Relaxed structures from a DFT study of Zn(acac) adsorbed on Cu(111)

They can include metastable forms and reference structures, such as a clean host or a free molecule. Learned potentials proposed many of the starting structures, and made any amorphous part.

A slab (C5Cu64H7O2Zn), relaxed in rev-vdW-DF2 with the first 32 atoms held:
79
Lattice="10.2041 0 0 -5.102 8.837 0 0 0 25" pbc="T T F"
Cu 1.276 0.736 6
Cu 3.826 0.736 6
Cu 6.378 0.736 6
Cu 8.929 0.736 6
Cu 0 2.946 6
Cu 2.551 2.946 6
Cu 5.102 2.946 6
Cu 7.653 2.946 6
Cu -1.276 5.155 6
Cu 1.275 5.155 6
Cu 3.826 5.155 6
Cu 6.378 5.155 6
Cu -2.551 7.364 6
Cu 0 7.364 6
Cu 2.551 7.364 6
Cu 5.102 7.364 6
Cu 0 0 8.083
Cu 2.551 0 8.083
Cu 5.102 0 8.083
Cu 7.653 0 8.083
Cu -1.276 2.209 8.083
Cu 1.275 2.209 8.083
Cu 3.826 2.209 8.083
Cu 6.378 2.209 8.083
Cu -2.551 4.418 8.083
Cu 0 4.418 8.083
Cu 2.551 4.418 8.083
Cu 5.102 4.418 8.083
Cu -3.827 6.628 8.083
Cu -1.276 6.628 8.083
Cu 1.276 6.628 8.083
Cu 3.826 6.628 8.083
Cu 2.512 1.49 10.148
Cu 5.07 1.492 10.142
Cu 7.635 1.495 10.128
Cu 1.239 3.696 10.143
Cu 2.519 5.906 10.14
Cu 3.805 8.126 10.124
Cu -0.048 1.484 10.175
Cu -1.306 3.699 10.153
Cu 3.791 3.698 10.151
Cu 6.348 3.698 10.158
Cu -2.582 5.91 10.152
Cu -0.031 5.926 10.182
Cu 5.068 5.912 10.158
Cu -3.858 8.121 10.154
Cu -1.29 8.112 10.185
Cu 1.233 8.111 10.152
Cu 2.555 7.361 12.146
Cu 1.229 0.758 12.22
Cu 3.779 0.775 12.201
Cu 6.345 0.803 12.155
Cu -0.041 2.963 12.221
Cu 2.507 2.965 12.219
Cu 5.059 2.975 12.215
Cu 7.619 2.972 12.229
Cu -1.318 5.166 12.208
Cu 1.245 5.156 12.203
Cu 3.792 5.167 12.215
Cu 6.34 5.176 12.217
Cu -2.602 7.385 12.207
Cu 5.068 7.386 12.232
Cu 8.871 0.748 12.282
Cu -0.042 7.381 12.341
Zn 2.314 8.717 14.183
O 0.502 7.684 14.477
H -1.13 5.646 15.044
H -2.031 7.164 15.087
C -1.262 6.579 15.62
C 0.028 7.341 15.626
O 2.617 8.832 16.091
H -1.616 6.339 16.629
C 0.663 7.645 16.842
C 1.871 8.344 17.017
H 0.165 7.303 17.748
C 2.388 8.569 18.414
H 3.38 8.102 18.508
H 7.629 0.81 18.578
H 1.72 8.164 19.182

A slab (C5Cu64H7O2Zn), relaxed in rev-vdW-DF2 with the first 32 atoms held:
79
Lattice="10.2041 0 0 -5.102 8.837 0 0 0 25" pbc="T T F"
Cu 1.276 0.736 6
Cu 3.826 0.736 6
Cu 6.378 0.736 6
Cu 8.929 0.736 6
Cu 0 2.946 6
Cu 2.551 2.946 6
Cu 5.102 2.946 6
Cu 7.653 2.946 6
Cu -1.276 5.155 6
Cu 1.275 5.155 6
Cu 3.826 5.155 6
Cu 6.378 5.155 6
Cu -2.551 7.364 6
Cu 0 7.364 6
Cu 2.551 7.364 6
Cu 5.102 7.364 6
Cu 0 0 8.083
Cu 2.551 0 8.083
Cu 5.102 0 8.083
Cu 7.653 0 8.083
Cu -1.276 2.209 8.083
Cu 1.275 2.209 8.083
Cu 3.826 2.209 8.083
Cu 6.378 2.209 8.083
Cu -2.551 4.418 8.083
Cu 0 4.418 8.083
Cu 2.551 4.418 8.083
Cu 5.102 4.418 8.083
Cu -3.827 6.628 8.083
Cu -1.276 6.628 8.083
Cu 1.276 6.628 8.083
Cu 3.826 6.628 8.083
Cu 3.793 3.696 10.149
Cu 5.07 5.908 10.146
Cu -3.857 8.124 10.117
Cu 3.793 8.123 10.146
Cu -0.024 1.484 10.162
Cu 2.514 1.488 10.161
Cu 5.064 1.492 10.16
Cu 7.623 1.492 10.16
Cu -1.307 3.697 10.155
Cu 1.244 3.697 10.157
Cu 6.344 3.699 10.155
Cu -2.586 5.911 10.154
Cu -0.032 5.909 10.157
Cu 2.519 5.908 10.153
Cu -1.307 8.124 10.151
Cu 1.243 8.122 10.153
Cu 3.787 0.762 12.236
Cu 6.338 0.76 12.218
Cu 8.889 0.761 12.23
Cu -0.034 2.965 12.221
Cu 2.513 2.968 12.223
Cu 5.06 2.971 12.224
Cu 7.614 2.971 12.221
Cu -1.312 5.174 12.212
Cu 1.239 5.175 12.224
Cu 3.786 5.172 12.213
Cu 6.334 5.176 12.223
Cu -2.584 7.391 12.19
Cu -0.035 7.386 12.216
Cu 2.51 7.383 12.211
Cu 5.055 7.384 12.171
Cu 1.243 0.755 12.262
Zn -3.871 8.061 14.226
H 2.738 5.809 15.312
O 4.733 7.64 15.311
O -2.643 7.045 15.388
H -1.542 4.584 15.458
C -3.079 5.971 15.946
C 4.669 6.49 15.885
C 5.769 5.654 16.157
C 3.282 6.035 16.247
C -2.013 4.997 16.367
H 5.555 4.697 16.631
H 2.74 6.854 16.74
H 3.281 5.141 16.883
H -1.227 5.529 16.922
H -2.406 4.17 16.971

A slab (C5Cu64H7O2Zn), relaxed in rev-vdW-DF2 with the first 32 atoms held:
79
Lattice="10.2041 0 0 -5.102 8.837 0 0 0 25" pbc="T T F"
Cu 1.276 0.736 6
Cu 3.826 0.736 6
Cu 6.378 0.736 6
Cu 8.929 0.736 6
Cu 0 2.946 6
Cu 2.551 2.946 6
Cu 5.102 2.946 6
Cu 7.653 2.946 6
Cu -1.276 5.155 6
Cu 1.275 5.155 6
Cu 3.826 5.155 6
Cu 6.378 5.155 6
Cu -2.551 7.364 6
Cu 0 7.364 6
Cu 2.551 7.364 6
Cu 5.102 7.364 6
Cu 0 0 8.083
Cu 2.551 0 8.083
Cu 5.102 0 8.083
Cu 7.653 0 8.083
Cu -1.276 2.209 8.083
Cu 1.275 2.209 8.083
Cu 3.826 2.209 8.083
Cu 6.378 2.209 8.083
Cu -2.551 4.418 8.083
Cu 0 4.418 8.083
Cu 2.551 4.418 8.083
Cu 5.102 4.418 8.083
Cu -3.827 6.628 8.083
Cu -1.276 6.628 8.083
Cu 1.276 6.628 8.083
Cu 3.826 6.628 8.083
Cu 1.246 3.692 10.138
Cu 3.795 3.694 10.134
Cu -0.031 5.907 10.149
Cu 2.521 5.912 10.132
Cu -3.858 8.122 10.148
Cu -0.031 1.49 10.158
Cu 2.516 1.502 10.167
Cu 5.067 1.492 10.163
Cu 7.621 1.49 10.158
Cu -1.305 3.699 10.16
Cu 6.341 3.7 10.163
Cu -2.584 5.912 10.152
Cu 5.068 5.909 10.152
Cu -1.312 8.123 10.153
Cu 1.244 8.12 10.155
Cu 3.795 8.12 10.155
Cu 1.236 0.755 12.225
Cu 3.785 0.757 12.226
Cu 6.34 0.756 12.223
Cu 8.891 0.754 12.226
Cu -0.035 2.962 12.221
Cu 5.058 2.967 12.235
Cu 7.615 2.965 12.22
Cu -1.318 5.178 12.214
Cu 1.229 5.178 12.181
Cu 3.799 5.176 12.185
Cu 6.343 5.18 12.217
Cu -2.592 7.388 12.221
Cu -0.042 7.389 12.207
Cu 2.512 7.384 12.219
Cu 5.067 7.39 12.213
Cu 2.515 2.966 12.257
Zn 2.539 4.481 14.223
O 0.955 4.981 15.3
H -0.969 6.882 15.259
O 3.805 5.458 15.379
H 4.993 7.889 15.398
C 0.937 6.145 15.848
C 3.412 6.563 15.909
C 2.07 6.942 16.103
C -0.431 6.662 16.198
C 4.515 7.501 16.315
H 1.894 7.918 16.555
H -1.001 5.878 16.715
H -0.399 7.572 16.809
H 5.287 6.947 16.867
H 4.157 8.347 16.913

A slab (C5Cu64H7O2Zn), relaxed in rev-vdW-DF2 with the first 32 atoms held:
79
Lattice="10.2041 0 0 -5.102 8.837 0 0 0 25" pbc="T T F"
Cu 1.276 0.736 6
Cu 3.826 0.736 6
Cu 6.378 0.736 6
Cu 8.929 0.736 6
Cu 0 2.946 6
Cu 2.551 2.946 6
Cu 5.102 2.946 6
Cu 7.653 2.946 6
Cu -1.276 5.155 6
Cu 1.275 5.155 6
Cu 3.826 5.155 6
Cu 6.378 5.155 6
Cu -2.551 7.364 6
Cu 0 7.364 6
Cu 2.551 7.364 6
Cu 5.102 7.364 6
Cu 0 0 8.083
Cu 2.551 0 8.083
Cu 5.102 0 8.083
Cu 7.653 0 8.083
Cu -1.276 2.209 8.083
Cu 1.275 2.209 8.083
Cu 3.826 2.209 8.083
Cu 6.378 2.209 8.083
Cu -2.551 4.418 8.083
Cu 0 4.418 8.083
Cu 2.551 4.418 8.083
Cu 5.102 4.418 8.083
Cu -3.827 6.628 8.083
Cu -1.276 6.628 8.083
Cu 1.276 6.628 8.083
Cu 3.826 6.628 8.083
Cu -1.305 3.707 10.149
Cu 3.795 3.704 10.148
Cu 6.346 3.705 10.117
Cu -1.308 8.116 10.149
Cu -0.03 1.491 10.155
Cu 2.52 1.49 10.154
Cu 5.071 1.492 10.151
Cu 7.618 1.49 10.15
Cu 1.244 3.703 10.153
Cu -2.59 5.906 10.162
Cu -0.035 5.911 10.158
Cu 2.524 5.909 10.162
Cu 5.077 5.904 10.16
Cu -3.857 8.116 10.157
Cu 1.243 8.118 10.156
Cu 3.796 8.114 10.154
Cu 1.24 0.756 12.224
Cu 3.786 0.754 12.213
Cu 6.341 0.757 12.226
Cu 8.894 0.754 12.207
Cu -0.033 2.967 12.214
Cu 2.512 2.965 12.213
Cu 5.056 2.969 12.184
Cu 7.622 2.969 12.178
Cu -1.312 5.183 12.229
Cu 1.238 5.178 12.218
Cu 3.791 5.178 12.238
Cu -2.588 7.388 12.224
Cu -0.04 7.39 12.223
Cu 2.514 7.388 12.222
Cu 5.069 7.384 12.221
Cu 6.34 5.175 12.261
Zn 6.326 3.653 14.226
H -0.514 1.062 15.258
O 7.873 3.063 15.31
H 3.68 0.38 15.376
O 5.001 2.743 15.373
C 7.824 1.894 15.847
C 5.329 1.615 15.898
C 6.648 1.159 16.092
C 9.16 1.299 16.198
C 4.174 0.739 16.296
H 6.767 0.173 16.538
H -0.435 2.045 16.727
H 9.074 0.385 16.798
H 3.431 1.333 16.846
H -0.62 8.71 16.893

A slab (C5Cu64H7O2Zn), relaxed in rev-vdW-DF2 with the first 32 atoms held:
79
Lattice="10.2041 0 0 -5.102 8.837 0 0 0 25" pbc="T T F"
Cu 1.276 0.736 6
Cu 3.826 0.736 6
Cu 6.378 0.736 6
Cu 8.929 0.736 6
Cu 0 2.946 6
Cu 2.551 2.946 6
Cu 5.102 2.946 6
Cu 7.653 2.946 6
Cu -1.276 5.155 6
Cu 1.275 5.155 6
Cu 3.826 5.155 6
Cu 6.378 5.155 6
Cu -2.551 7.364 6
Cu 0 7.364 6
Cu 2.551 7.364 6
Cu 5.102 7.364 6
Cu 0 0 8.083
Cu 2.551 0 8.083
Cu 5.102 0 8.083
Cu 7.653 0 8.083
Cu -1.276 2.209 8.083
Cu 1.275 2.209 8.083
Cu 3.826 2.209 8.083
Cu 6.378 2.209 8.083
Cu -2.551 4.418 8.083
Cu 0 4.418 8.083
Cu 2.551 4.418 8.083
Cu 5.102 4.418 8.083
Cu -3.827 6.628 8.083
Cu -1.276 6.628 8.083
Cu 1.276 6.628 8.083
Cu 3.826 6.628 8.083
Cu 7.615 1.494 10.138
Cu 1.245 3.7 10.149
Cu 1.237 8.12 10.135
Cu 3.796 8.116 10.131
Cu -0.034 1.493 10.15
Cu 2.524 1.491 10.153
Cu 5.081 1.484 10.166
Cu -1.309 3.7 10.158
Cu 3.796 3.697 10.153
Cu 6.345 3.699 10.158
Cu -2.583 5.909 10.157
Cu -0.031 5.913 10.161
Cu 2.516 5.912 10.154
Cu 5.069 5.909 10.158
Cu -3.857 8.119 10.155
Cu -1.305 8.119 10.161
Cu 1.242 0.759 12.211
Cu 3.789 0.758 12.226
Cu 8.897 0.767 12.176
Cu -0.035 2.972 12.215
Cu 2.513 2.967 12.22
Cu 5.065 2.966 12.223
Cu 7.612 2.97 12.222
Cu -1.314 5.178 12.226
Cu 1.234 5.17 12.217
Cu 3.789 5.172 12.213
Cu 6.339 5.178 12.223
Cu -2.589 7.385 12.224
Cu -0.037 7.388 12.233
Cu 2.503 7.377 12.187
Cu 5.062 7.39 12.219
Cu 6.341 0.752 12.262
Zn 2.562 8.803 14.224
O 8.764 1.193 15.317
H 1.092 2.135 15.345
O 2.889 7.245 15.388
H 4.577 5.139 15.477
C -0.396 0.721 15.902
C 4.038 7.139 15.958
C 4.94 8.197 16.179
C 0.641 1.746 16.275
C 4.409 5.745 16.384
H -4.321 7.948 16.664
H 0.156 2.598 16.772
H 1.434 1.337 16.912
H 3.567 5.287 16.923
H 5.314 5.715 17.003
